Relaxed structures from a DFT study of Ir on Si's site paired with one Si vacancy in IrSi (Pnma)

They can include metastable forms and reference structures, such as a clean host or a free molecule. Learned potentials proposed many of the starting structures, and made any amorphous part.

A periodic cell (Ir49Si46), relaxed in r2SCAN:
95
Lattice="0 -9.7603 6.2696 0 9.7603 6.2696 -11.0834 0 -6.2696" pbc="T T T"
Ir -11.056 0.795 -4.964
Si -10.038 4.065 -2.767
Si -10.064 -2.459 -2.737
Si -10.04 0.807 -2.697
Ir -8.386 -0.854 -1.956
Ir -8.279 -3.914 -1.785
Ir -8.323 2.518 -1.85
Ir -5.568 -0.661 -1.367
Ir -11.078 -7.341 -1.292
Ir -11.077 2.456 -1.256
Ir -5.567 2.455 -1.29
Si -7.349 0.749 -0.437
Si -1.731 0.804 -0.408
Si -7.3 4.025 -0.319
Si -9.318 -0.866 0.288
Si -3.793 -0.81 0.323
Si -9.338 5.691 0.339
Si -9.343 -7.314 0.378
Si -7.134 -3.665 0.411
Si -3.791 2.379 0.378
Si -9.484 -3.983 0.463
Si -9.292 2.435 0.466
Ir -5.508 -5.509 1.222
Ir -11.071 -5.732 1.297
Ir -5.441 -2.363 1.28
Ir -5.535 0.7 1.272
Ir -11.064 0.784 1.288
Ir -11.056 4.122 1.292
Ir -11.082 7.289 1.305
Ir -5.541 3.947 1.354
Ir -8.273 -5.673 1.703
Ir -8.304 0.679 1.813
Ir -2.745 0.754 1.823
Ir -8.283 7.21 1.844
Ir -8.299 -8.843 1.863
Ir -2.755 -2.408 1.852
Ir -8.317 -2.274 1.866
Ir -2.757 3.935 1.881
Ir -8.293 4.163 1.905
Si -6.547 -7.173 2.712
Si -6.602 2.344 2.708
Si -6.496 5.712 2.716
Si -6.576 8.956 2.696
Si -1.015 -4.08 2.774
Si -6.533 -0.889 2.827
Si -0.992 -0.815 2.751
Si -0.977 2.402 2.771
Si -4.566 -5.654 3.444
Si -4.535 -8.882 3.492
Si -10.05 -2.455 3.527
Si -10.115 0.754 3.507
Si -4.516 0.835 3.459
Si -4.557 7.389 3.532
Si -4.543 4.017 3.558
Si -10.009 4.101 3.597
Ir -4.666 -2.504 3.672
Ir -8.349 2.229 4.347
Ir -2.777 -7.324 4.402
Ir -2.83 -0.678 4.447
Ir -2.781 2.405 4.426
Ir -2.769 5.702 4.396
Ir -2.772 8.966 4.404
Ir -2.785 -4.282 4.491
Ir -8.295 -4.145 4.484
Ir -8.324 -0.817 4.454
Ir -5.51 5.721 4.921
Ir -0.011 5.69 4.942
Ir -0.021 -4.055 4.992
Ir -11.081 -0.853 5.011
Ir -0.056 -0.828 4.973
Ir -5.574 2.37 4.991
Ir -5.522 -4.336 5.138
Ir -5.569 -0.577 5.069
Si -7.354 3.926 5.661
Si -7.204 -2.478 5.813
Si -1.867 -2.454 5.8
Si -1.738 7.327 5.839
Si -1.733 -5.79 5.933
Si -1.732 0.854 5.912
Si -1.745 4.073 5.851
Si -7.336 0.79 5.955
Si -3.73 5.721 6.623
Si -9.276 -0.84 6.734
Si -3.771 -0.734 6.718
Si -3.81 2.508 6.67
Si -3.76 -4.137 6.778
Ir -5.516 -2.382 7.511
Ir -0.05 -2.383 7.539
Ir -5.543 0.888 7.592
Ir -2.802 -2.403 8.095
Ir -2.75 0.905 8.12
Ir -2.748 4.117 8.101
Si -1.023 -4.062 8.957
Si -1.022 -0.807 9.022
Si -0.968 2.469 8.992

A periodic cell (Ir49Si46), relaxed in r2SCAN:
95
Lattice="0 -9.7603 6.2696 0 9.7603 6.2696 -11.0834 0 -6.2696" pbc="T T T"
Ir -11.056 0.782 -4.977
Si -10.081 -2.467 -2.773
Si -10.031 4.109 -2.775
Si -10.069 0.805 -2.654
Ir -8.338 -3.928 -1.874
Ir -8.402 -0.878 -1.935
Ir -8.342 2.541 -1.824
Ir -5.572 -0.638 -1.334
Ir -11.079 2.537 -1.261
Ir -5.572 2.453 -1.284
Si -7.372 0.763 -0.436
Si -7.302 4.043 -0.314
Si -9.308 -0.881 0.285
Si -3.738 -0.715 0.313
Si -9.342 5.713 0.339
Si -9.367 -7.338 0.379
Si -9.278 -3.977 0.376
Si -3.767 2.431 0.356
Si -3.833 -4.063 0.465
Si -9.323 2.454 0.471
Si -6.731 -3.947 1.078
Ir -5.505 -5.937 1.19
Ir -11.038 -5.6 1.292
Ir -5.434 -2.093 1.304
Ir -11.051 0.712 1.278
Ir -5.523 0.844 1.253
Ir -11.055 4.158 1.298
Ir -5.532 3.968 1.367
Ir -8.261 -5.766 1.738
Ir -8.259 -2.284 1.824
Ir -8.32 0.708 1.818
Ir -2.721 0.833 1.813
Ir -8.287 7.246 1.823
Ir -8.316 -8.89 1.882
Ir -2.773 -2.377 1.852
Ir -2.748 3.982 1.882
Ir -8.289 4.163 1.896
Si -6.619 2.389 2.742
Si -0.938 2.458 2.727
Si -6.504 5.738 2.737
Si -6.591 -7.313 2.784
Si -1.057 -4.08 2.778
Si -1.002 -0.805 2.751
Si -6.576 -0.739 2.819
Si -6.585 8.962 2.755
Si -4.592 -5.694 3.417
Si -4.498 0.862 3.441
Si -4.492 -8.895 3.505
Si -10.004 -2.485 3.494
Si -10.134 0.746 3.54
Ir -4.673 -2.489 3.648
Si -4.559 4.03 3.59
Si -10.021 4.137 3.58
Si -4.585 7.363 3.607
Ir -2.768 -7.297 4.391
Ir -2.838 -0.671 4.429
Ir -8.367 2.251 4.378
Ir -2.761 2.416 4.41
Ir -2.831 5.696 4.435
Ir -2.768 8.949 4.405
Ir -2.822 -4.272 4.474
Ir -8.312 -4.105 4.469
Ir -8.337 -0.827 4.453
Ir -0.002 -7.289 4.971
Ir -0.035 -4.034 4.997
Ir -0.068 -0.899 4.981
Ir -5.577 -0.575 5.046
Ir -5.583 2.341 4.968
Ir -5.581 5.674 5.044
Ir -0.048 5.712 4.964
Ir -5.534 -4.329 5.105
Si -7.387 4.006 5.66
Si -1.702 -8.941 5.827
Si -7.181 -2.465 5.819
Si -1.865 -2.471 5.806
Si -1.715 -5.745 5.929
Si -1.679 0.841 5.874
Si -1.77 4.083 5.876
Si -1.789 7.311 5.87
Si -7.343 0.794 5.958
Si -3.726 2.398 6.62
Si -9.305 -0.846 6.709
Si -3.758 -0.767 6.689
Si -3.792 -4.12 6.761
Ir -0.004 -2.471 7.551
Ir -5.518 -2.329 7.552
Ir -5.519 0.832 7.587
Ir -0.02 7.291 7.575
Ir -2.799 -2.418 8.11
Ir -2.717 0.828 8.113
Ir -2.751 4.046 8.101
Si -1.067 -4.05 9.013
Si -1.002 -0.87 9.012
Si -0.944 2.447 8.958
Ir -0.007 -0.935 11.265

A periodic cell (Ir49Si46), relaxed in r2SCAN:
95
Lattice="0 -9.7603 6.2696 0 9.7603 6.2696 -11.0834 0 -6.2696" pbc="T T T"
Si -10.062 0.827 -2.804
Si -10.047 -2.447 -2.69
Si -10.123 4.031 -2.719
Ir -8.286 -0.728 -1.885
Ir -8.311 -4.147 -1.847
Ir -8.337 2.491 -1.83
Ir -5.537 -0.749 -1.362
Ir -11.054 -4.155 -1.273
Ir -11.069 -0.75 -1.305
Ir -5.545 2.596 -1.232
Si -7.329 -2.434 -0.488
Si -1.831 0.834 -0.48
Si -7.309 -5.754 -0.387
Si -7.274 0.856 -0.408
Si -7.271 4.103 -0.349
Si -3.825 -0.862 0.349
Si -9.309 -7.341 0.384
Si -9.293 -4.09 0.415
Si -9.303 -0.762 0.352
Si -9.334 2.424 0.388
Si -9.345 5.669 0.418
Si -3.726 2.511 0.462
Ir -5.586 -2.474 1.155
Ir -11.07 4.038 1.245
Ir -11.047 -5.739 1.312
Ir -5.529 -5.613 1.279
Ir -11.069 -2.348 1.277
Ir -5.538 0.702 1.287
Ir -0.006 0.822 1.253
Ir -11.053 7.317 1.312
Ir -5.506 3.94 1.365
Ir -8.28 -8.935 1.824
Ir -2.761 -2.455 1.764
Ir -8.345 -2.393 1.82
Ir -2.782 0.714 1.806
Ir -8.301 0.807 1.849
Ir -8.3 4.034 1.848
Ir -8.302 -5.726 1.862
Ir -8.307 7.299 1.861
Ir -2.689 4.112 1.968
Si -6.48 8.979 2.636
Si -0.986 -4.074 2.723
Si -6.59 -3.978 2.734
Si -6.539 -0.936 2.727
Si -1.005 -0.821 2.717
Si -6.529 2.361 2.746
Si -1.065 2.408 2.726
Si -6.558 -7.188 2.829
Si -6.549 5.59 2.755
Si -4.525 -5.574 3.493
Si -10.102 -2.42 3.538
Si -4.57 0.659 3.536
Si -10.086 0.81 3.536
Si -10.04 4.032 3.509
Si -4.6 7.258 3.54
Si -4.495 -8.829 3.644
Si -4.48 4.02 3.554
Ir -2.789 -0.893 4.338
Ir -8.375 -4.129 4.417
Ir -2.755 -4.132 4.403
Ir -8.332 -0.826 4.425
Ir -2.791 2.223 4.446
Ir -8.305 2.366 4.421
Ir -2.787 5.78 4.394
Ir -2.809 8.821 4.374
Ir -2.781 -7.091 4.494
Ir -5.634 -4.051 4.923
Ir -5.6 -1.06 4.925
Ir -0.002 -7.296 4.993
Ir -5.54 2.376 4.98
Ir -0.036 2.358 4.963
Ir -5.562 5.572 4.966
Ir -0.025 5.701 4.975
Si -1.568 -2.469 5.788
Si -1.789 4.038 5.775
Si -3.945 -2.768 5.879
Si -7.388 -2.483 5.89
Si -7.217 0.748 5.868
Si -1.718 7.313 5.906
Si -1.78 -5.586 6.006
Si -1.81 0.658 5.965
Si -3.776 2.48 6.64
Si -3.783 5.707 6.615
Si -9.333 -0.811 6.686
Ir -3.738 -0.591 6.773
Ir -5.56 -2.588 7.615
Ir -0.01 0.84 7.576
Ir -5.521 1.065 7.651
Ir -2.769 -2.643 8.083
Ir -2.74 4.116 8.09
Ir -2.729 1.167 8.353
Si -0.97 -4.039 8.979
Si -1.133 -0.797 8.96
Si -0.95 2.522 9.077
Ir -0.032 -0.794 11.245

A periodic cell (Ir49Si46), relaxed in r2SCAN:
95
Lattice="0 -9.7603 6.2696 0 9.7603 6.2696 -11.0834 0 -6.2696" pbc="T T T"
Ir -11.078 0.814 -5.005
Si -10.076 -2.479 -2.794
Si -10.061 4.117 -2.795
Si -10.084 0.812 -2.688
Ir -8.308 -4.069 -1.91
Ir -8.35 -0.859 -1.86
Ir -8.33 2.581 -1.869
Ir -5.578 -0.698 -1.321
Ir -5.561 2.599 -1.348
Si -7.362 0.855 -0.454
Si -7.299 -5.66 -0.437
Si -7.301 -2.48 -0.435
Si -7.273 4.084 -0.356
Si -3.805 -0.791 0.349
Si -3.8 2.383 0.322
Si -9.359 -7.3 0.372
Si -9.284 -4.07 0.368
Si -9.359 -0.838 0.375
Si -9.309 2.443 0.4
Si -9.362 5.69 0.37
Ir -5.49 -5.687 1.159
Ir -5.491 -2.451 1.161
Ir -5.564 0.792 1.243
Ir -11.077 4.048 1.249
Ir -11.078 0.812 1.268
Ir -5.504 3.831 1.331
Ir -11.075 7.335 1.25
Ir -8.301 -5.757 1.777
Ir -8.302 -2.383 1.778
Ir -2.747 -2.376 1.786
Ir -2.762 0.805 1.829
Ir -8.289 4.091 1.825
Ir -8.289 7.289 1.824
Ir -8.33 -8.889 1.853
Ir -8.331 0.755 1.851
Ir -2.761 3.808 1.939
Si -6.45 5.691 2.627
Si -6.571 -7.221 2.69
Si -1.014 -4.069 2.672
Si -6.574 -0.915 2.689
Si -0.997 -0.816 2.723
Si -0.96 2.43 2.74
Si -6.612 2.339 2.769
Si -6.612 9.042 2.767
Si -4.582 -5.628 3.369
Si -4.582 -2.504 3.369
Si -4.546 -8.858 3.507
Si -10.062 -2.496 3.475
Si -4.547 0.719 3.5
Si -10.076 4.102 3.474
Si -10.087 0.812 3.582
Si -4.562 3.987 3.584
Si -4.565 7.394 3.575
Ir -2.831 -4.063 4.283
Ir -2.787 -7.209 4.407
Ir -8.332 -0.956 4.401
Ir -2.787 -0.919 4.406
Ir -2.785 2.337 4.427
Ir -8.35 2.479 4.41
Ir -2.832 5.701 4.375
Ir -2.784 9.028 4.426
Ir -8.319 -4.069 4.48
Ir -5.571 -4.065 4.856
Ir -0.037 -4.069 4.948
Ir -5.563 -0.969 4.921
Ir -5.543 5.694 4.916
Ir -0.029 -7.216 4.967
Ir -0.027 -0.92 4.968
Ir -5.578 2.311 4.95
Ir -0.002 2.518 4.958
Ir -0.069 5.691 4.955
Si -1.728 -8.9 5.828
Si -7.363 0.767 5.818
Si -1.724 0.76 5.837
Si -1.8 4.042 5.808
Si -1.794 7.341 5.817
Si -1.83 -5.592 5.924
Si -7.275 -2.46 5.912
Si -1.827 -2.539 5.92
Si -3.801 -0.759 6.592
Si -3.804 2.411 6.621
Ir -3.78 -4.074 6.725
Si -9.309 -0.82 6.672
Si -3.786 5.693 6.65
Ir -0.02 -5.628 7.537
Ir -0.019 -2.516 7.536
Ir -5.564 0.831 7.516
Ir -5.505 -2.209 7.597
Ir -2.762 0.815 8.104
Ir -2.748 4.002 8.053
Ir -2.761 -2.192 8.199
Si -1.14 -4.071 8.974
Si -0.959 -0.812 9.006
Si -1 2.442 8.993
Ir -0.002 -0.897 11.227

A periodic cell (Ir49Si46), relaxed in r2SCAN:
95
Lattice="0 -9.7603 6.2696 0 9.7603 6.2696 -11.0834 0 -6.2696" pbc="T T T"
Ir -11.061 0.818 -5.002
Si -10.09 0.864 -2.752
Si -10.067 4.092 -2.772
Si -10.049 -2.428 -2.715
Ir -8.327 -4.148 -1.883
Ir -8.334 -0.634 -1.88
Ir -8.321 2.522 -1.857
Ir -11.08 -0.804 -1.293
Ir -5.558 -0.515 -1.342
Ir -5.543 2.491 -1.337
Si -7.374 -2.401 -0.585
Si -7.295 -5.676 -0.366
Si -1.712 0.821 -0.412
Si -7.314 0.896 -0.346
Si -7.294 4.038 -0.333
Si -9.342 -7.3 0.376
Si -9.27 -4.071 0.398
Si -9.336 -0.793 0.371
Si -3.742 -0.738 0.355
Si -9.348 2.426 0.428
Si -3.766 2.373 0.357
Si -9.335 5.669 0.396
Ir -5.522 -2.231 0.86
Ir -5.504 -5.48 1.306
Ir -11.067 -2.485 1.282
Ir -11.075 0.787 1.295
Ir -5.525 3.798 1.339
Ir -5.534 0.74 1.357
Ir -8.266 -2.349 1.748
Ir -8.29 -8.868 1.82
Ir -8.29 -5.756 1.814
Ir -2.864 -2.503 1.853
Ir -8.306 0.761 1.885
Ir -2.755 0.8 1.884
Ir -2.764 3.939 1.851
Ir -8.314 4.037 1.85
Ir -8.318 7.271 1.863
Si -6.516 -7.23 2.654
Si -1.023 -0.802 2.739
Si -0.998 2.443 2.739
Si -6.494 5.63 2.673
Si -1.021 -4.031 2.776
Si -6.468 -1.036 2.759
Si -6.574 2.332 2.834
Si -6.59 9.026 2.752
Ir -5.141 -3.308 3.093
Si -4.499 -8.849 3.42
Si -10.022 -2.499 3.476
Si -4.51 4.004 3.525
Si -10.105 4.092 3.52
Si -4.56 -5.598 3.552
Si -4.574 0.711 3.638
Si -10.066 0.783 3.59
Si -4.601 7.406 3.617
Ir -2.766 -7.325 4.409
Ir -2.887 -3.885 4.439
Ir -8.287 -0.994 4.413
Ir -2.777 -0.811 4.441
Ir -2.793 2.399 4.45
Ir -8.331 2.452 4.44
Ir -2.795 5.738 4.42
Ir -2.754 8.974 4.439
Ir -8.306 -4.087 4.459
Ir -5.505 -1.119 4.948
Ir -5.553 5.61 4.912
Ir -0.01 -7.278 4.966
Ir -0.042 -4.034 4.992
Ir -11.055 -0.917 4.992
Ir -0.015 2.491 4.985
Ir -0.021 5.701 4.972
Ir -5.57 2.501 5.064
Ir -5.571 -4.136 5.424
Si -1.808 -5.636 5.821
Si -7.282 0.729 5.787
Si -1.764 -2.399 5.927
Si -1.748 0.809 5.865
Si -1.79 4.077 5.854
Si -1.773 7.33 5.891
Si -7.283 -2.498 5.951
Si -3.781 -0.812 6.64
Si -3.822 5.712 6.614
Si -9.282 -0.82 6.693
Si -3.827 2.504 6.724
Si -3.75 -4.055 6.897
Ir -0.012 -5.653 7.542
Ir -5.519 0.732 7.453
Ir -5.542 -2.332 7.641
Ir -0.005 4.119 7.55
Ir -0.029 7.336 7.582
Ir -2.75 0.83 8.088
Ir -2.744 4.142 8.147
Ir -2.765 -2.323 8.175
Si -1.062 -4.065 8.995
Si -0.959 -0.831 9.029
Si -0.998 2.451 8.98

A periodic cell (Ir49Si46), relaxed in r2SCAN:
95
Lattice="0 -9.7603 6.2696 0 9.7603 6.2696 -11.0834 0 -6.2696" pbc="T T T"
Si -10.039 -2.449 -2.734
Si -10.11 0.829 -2.704
Si -10.059 4.113 -2.75
Ir -8.304 -4.087 -1.878
Ir -8.33 -0.769 -1.868
Ir -8.345 2.516 -1.834
Ir -5.557 -0.679 -1.323
Ir -5.565 2.474 -1.268
Si -7.287 -2.444 -0.471
Si -7.312 -5.667 -0.387
Si -7.336 0.848 -0.388
Si -1.747 0.799 -0.426
Si -7.324 4.057 -0.347
Si -9.376 -7.298 0.41
Si -9.259 -4.045 0.416
Si -9.352 -0.824 0.351
Si -3.808 -0.836 0.373
Si -3.765 2.391 0.39
Si -9.304 5.727 0.372
Si -9.331 2.43 0.455
Ir -5.487 -2.46 1.138
Ir -5.484 -5.66 1.24
Ir -11.072 -5.615 1.298
Ir -5.55 0.746 1.306
Ir -11.072 0.755 1.292
Ir -0.004 0.768 1.285
Ir -5.536 3.932 1.314
Ir -11.054 4.157 1.287
Ir -8.292 -5.759 1.817
Ir -8.27 -2.325 1.766
Ir -2.761 0.743 1.825
Ir -8.307 4.096 1.845
Ir -8.288 7.332 1.827
Ir -8.331 -8.891 1.858
Ir -2.791 -2.481 1.868
Ir -8.312 0.726 1.867
Ir -2.76 4.006 1.867
Si -6.612 2.386 2.745
Si -0.978 2.447 2.719
Si -6.504 5.686 2.667
Si -6.556 9.039 2.713
Si -6.572 -7.194 2.781
Si -1.011 -4.061 2.797
Si -6.51 -0.942 2.794
Si -1.019 -0.829 2.758
Si -4.527 -8.864 3.505
Si -4.551 -5.662 3.455
Si -10.025 -2.459 3.468
Si -4.515 0.849 3.476
Si -4.552 4.008 3.505
Si -10.077 4.098 3.536
Ir -4.76 -2.476 3.615
Si -10.091 0.782 3.57
Si -4.584 7.348 3.568
Ir -2.775 -7.297 4.408
Ir -8.326 -0.885 4.413
Ir -2.775 2.442 4.415
Ir -8.348 2.472 4.427
Ir -2.801 5.676 4.418
Ir -2.788 8.939 4.421
Ir -2.794 -4.248 4.489
Ir -8.301 -4.056 4.478
Ir -2.831 -0.694 4.455
Ir -5.549 5.612 4.932
Ir -0.013 -7.294 4.985
Ir -0.001 -4.046 4.997
Ir -0.04 -0.856 4.974
Ir -5.578 2.404 4.973
Ir -0.007 2.513 5.004
Ir -0.021 5.745 4.972
Ir -5.533 -4.292 5.11
Ir -5.591 -0.525 5.099
Si -1.855 -2.459 5.818
Si -7.179 -2.443 5.835
Si -1.738 -5.742 5.931
Si -7.39 0.844 5.897
Si -1.728 0.86 5.889
Si -1.746 4.089 5.871
Si -1.781 7.306 5.872
Si -3.814 5.676 6.635
Si -9.311 -0.816 6.675
Si -3.776 -0.732 6.72
Si -3.788 2.505 6.658
Si -3.795 -4.107 6.75
Ir -0.026 -2.454 7.537
Ir -5.529 -2.33 7.552
Ir -5.551 0.971 7.589
Ir -0.011 7.298 7.582
Ir -2.812 -2.415 8.11
Ir -2.749 0.9 8.121
Ir -2.726 4.123 8.117
Si -1.051 -4.038 9.008
Si -1.025 -0.843 9.01
Si -0.967 2.467 8.979
Ir -0.012 -0.909 11.26

A periodic cell (Ir49Si46), relaxed in r2SCAN:
95
Lattice="0 -9.7603 6.2696 0 9.7603 6.2696 -11.0834 0 -6.2696" pbc="T T T"
Si -10.073 0.851 -2.772
Si -10.103 -2.445 -2.67
Si -10.123 4.088 -2.745
Ir -8.335 -4.22 -1.874
Ir -8.331 2.565 -1.876
Ir -8.293 -0.754 -1.833
Ir -5.572 -0.891 -1.261
Ir -11.042 -0.72 -1.269
Ir -5.532 2.66 -1.298
Si -7.357 -2.507 -0.499
Si -7.257 0.911 -0.497
Si -1.834 0.854 -0.457
Si -7.27 4.133 -0.352
Si -9.332 -4.156 0.326
Si -9.354 2.489 0.302
Si -9.344 -7.325 0.381
Si -3.858 -0.786 0.389
Si -3.719 2.598 0.398
Si -9.394 5.678 0.43
Si -9.19 -0.787 0.465
Si -9.348 8.955 0.472
Ir -5.484 1.102 1.112
Ir -5.531 -2.674 1.17
Ir -11.071 -5.684 1.272
Ir -5.503 -5.706 1.253
Ir -11.002 -2.397 1.287
Ir -11.036 0.784 1.286
Ir -0.013 0.868 1.256
Ir -5.503 4.012 1.353
Ir -8.299 -5.701 1.844
Ir -8.278 -2.637 1.781
Ir -2.774 -2.375 1.793
Ir -2.781 0.834 1.806
Ir -8.254 1.03 1.771
Ir -8.321 4.046 1.844
Ir -8.313 -8.908 1.874
Ir -8.345 7.27 1.9
Ir -2.707 4.142 1.951
Si -6.582 -4.108 2.75
Si -1.003 -4.114 2.662
Ir -6.456 -0.758 2.652
Si -0.994 -0.763 2.74
Si -1.071 2.468 2.722
Si -6.533 8.963 2.72
Si -6.531 -7.259 2.775
Si -6.535 2.456 2.782
Si -6.535 5.624 2.77
Si -4.597 -2.292 3.362
Si -4.484 -5.579 3.492
Si -10.029 -2.42 3.533
Si -4.577 0.624 3.45
Si -10.046 0.794 3.5
Si -10.103 3.98 3.471
Si -4.528 7.292 3.502
Si -4.55 -8.914 3.639
Si -4.496 4.018 3.609
Ir -2.767 -3.968 4.343
Ir -8.338 -4.069 4.441
Ir -2.777 -0.895 4.384
Ir -2.804 2.194 4.437
Ir -8.315 2.362 4.428
Ir -2.774 5.766 4.425
Ir -2.81 8.887 4.422
Ir -2.77 -7.123 4.458
Ir -8.316 -0.792 4.492
Ir -0.021 -7.367 4.949
Ir -0.008 -4.186 4.95
Ir -5.549 -3.92 4.922
Ir -0.044 2.415 4.939
Ir -5.533 2.235 4.97
Ir -5.54 5.679 4.974
Ir -0.023 5.748 4.974
Ir -5.598 -0.951 5.15
Si -1.528 -2.43 5.84
Si -1.831 3.99 5.769
Si -7.257 3.992 5.857
Si -1.747 7.344 5.89
Si -1.843 -5.521 5.951
Si -7.383 -2.476 5.954
Si -3.87 -2.477 6.022
Si -1.818 0.654 5.979
Si -7.283 0.8 5.958
Si -3.764 2.294 6.662
Si -3.712 5.668 6.655
Ir -0.022 3.958 7.494
Ir -5.565 -2.511 7.641
Ir -0.02 7.357 7.586
Ir -5.527 0.924 7.657
Ir -2.715 -2.445 8.127
Ir -2.762 3.974 8.058
Ir -2.716 0.778 8.235
Si -1.023 -4.012 8.981
Si -1.055 -0.838 8.998
Si -1.049 2.381 9.005
Ir -0.014 -0.802 11.245

A periodic cell (Ir49Si46), relaxed in r2SCAN:
95
Lattice="0 -9.7603 6.2696 0 9.7603 6.2696 -11.0834 0 -6.2696" pbc="T T T"
Ir -11.076 0.823 -4.983
Si -10.092 -2.46 -2.742
Si -10.06 0.791 -2.696
Si -10.112 4.081 -2.747
Ir -8.312 -4.135 -1.866
Ir -8.325 2.589 -1.876
Ir -8.307 -0.871 -1.81
Ir -11.082 -7.342 -1.292
Ir -11.068 -0.868 -1.254
Ir -5.57 -0.883 -1.258
Ir -5.543 2.68 -1.308
Si -7.301 0.881 -0.52
Si -7.314 -2.519 -0.408
Si -1.773 0.857 -0.418
Si -7.272 4.118 -0.327
Si -9.332 -4.137 0.318
Si -9.345 2.498 0.319
Si -9.32 -7.334 0.401
Si -3.869 -0.752 0.392
Si -3.716 2.592 0.38
Si -9.403 5.668 0.421
Si -9.231 -0.84 0.49
Si -9.313 8.918 0.463
Ir -5.489 1.109 1.079
Ir -11.061 -5.678 1.267
Ir -5.504 -5.712 1.251
Ir -5.51 -2.637 1.27
Ir -11.036 -2.484 1.283
Ir -11.057 0.763 1.295
Ir -5.495 3.985 1.366
Ir -8.296 -5.683 1.837
Ir -8.267 -2.66 1.826
Ir -2.759 -2.292 1.819
Ir -2.77 0.835 1.828
Ir -8.277 0.997 1.772
Ir -8.309 -8.935 1.889
Ir -8.313 4.058 1.863
Ir -2.712 4.118 1.936
Ir -8.319 7.217 1.882
Si -1.009 -4.088 2.64
Si -6.529 -7.301 2.729
Ir -6.463 -0.735 2.651
Si -1.042 2.456 2.718
Si -6.567 -4.14 2.788
Si -0.997 -0.78 2.783
Si -6.557 2.438 2.773
Si -6.48 5.66 2.757
Si -6.582 8.916 2.768
Si -4.579 0.625 3.445
Si -4.452 -5.637 3.461
Si -10.068 -2.458 3.517
Si -4.513 -2.443 3.485
Si -10.043 0.789 3.529
Si -10.096 4.032 3.509
Si -4.514 7.273 3.546
Si -4.562 -8.898 3.624
Si -4.511 4.035 3.616
Ir -2.754 -4.04 4.277
Ir -2.753 -7.182 4.442
Ir -8.367 -4.083 4.445
Ir -2.796 2.247 4.423
Ir -8.31 2.369 4.435
Ir -2.798 8.98 4.434
Ir -8.302 -0.934 4.495
Ir -2.781 -0.944 4.458
Ir -2.778 5.714 4.462
Ir -5.56 -4.062 4.932
Ir -0.011 -4.091 4.941
Ir -0.026 2.423 4.948
Ir -11.08 -0.833 4.961
Ir -5.54 2.246 4.951
Ir -5.531 5.698 5.014
Ir -0.044 5.715 4.994
Ir -5.575 -1.019 5.1
Si -7.267 4.018 5.845
Si -1.812 3.986 5.799
Si -1.822 -5.545 5.934
Si -1.807 -2.575 5.949
Si -1.748 0.707 5.904
Si -7.322 0.757 5.909
Si -1.785 7.361 5.872
Si -7.3 -2.548 5.967
Si -3.796 2.336 6.632
Si -3.757 -0.939 6.721
Si -3.688 5.68 6.716
Ir -0.015 3.973 7.517
Ir -5.516 -2.399 7.636
Ir -5.544 0.763 7.601
Ir -0.011 7.389 7.551
Ir -2.771 0.782 8.148
Ir -2.745 3.912 8.054
Ir -2.713 -2.535 8.184
Si -1.017 -4.073 9.03
Si -1.041 -0.87 8.99
Si -0.995 2.38 9.02
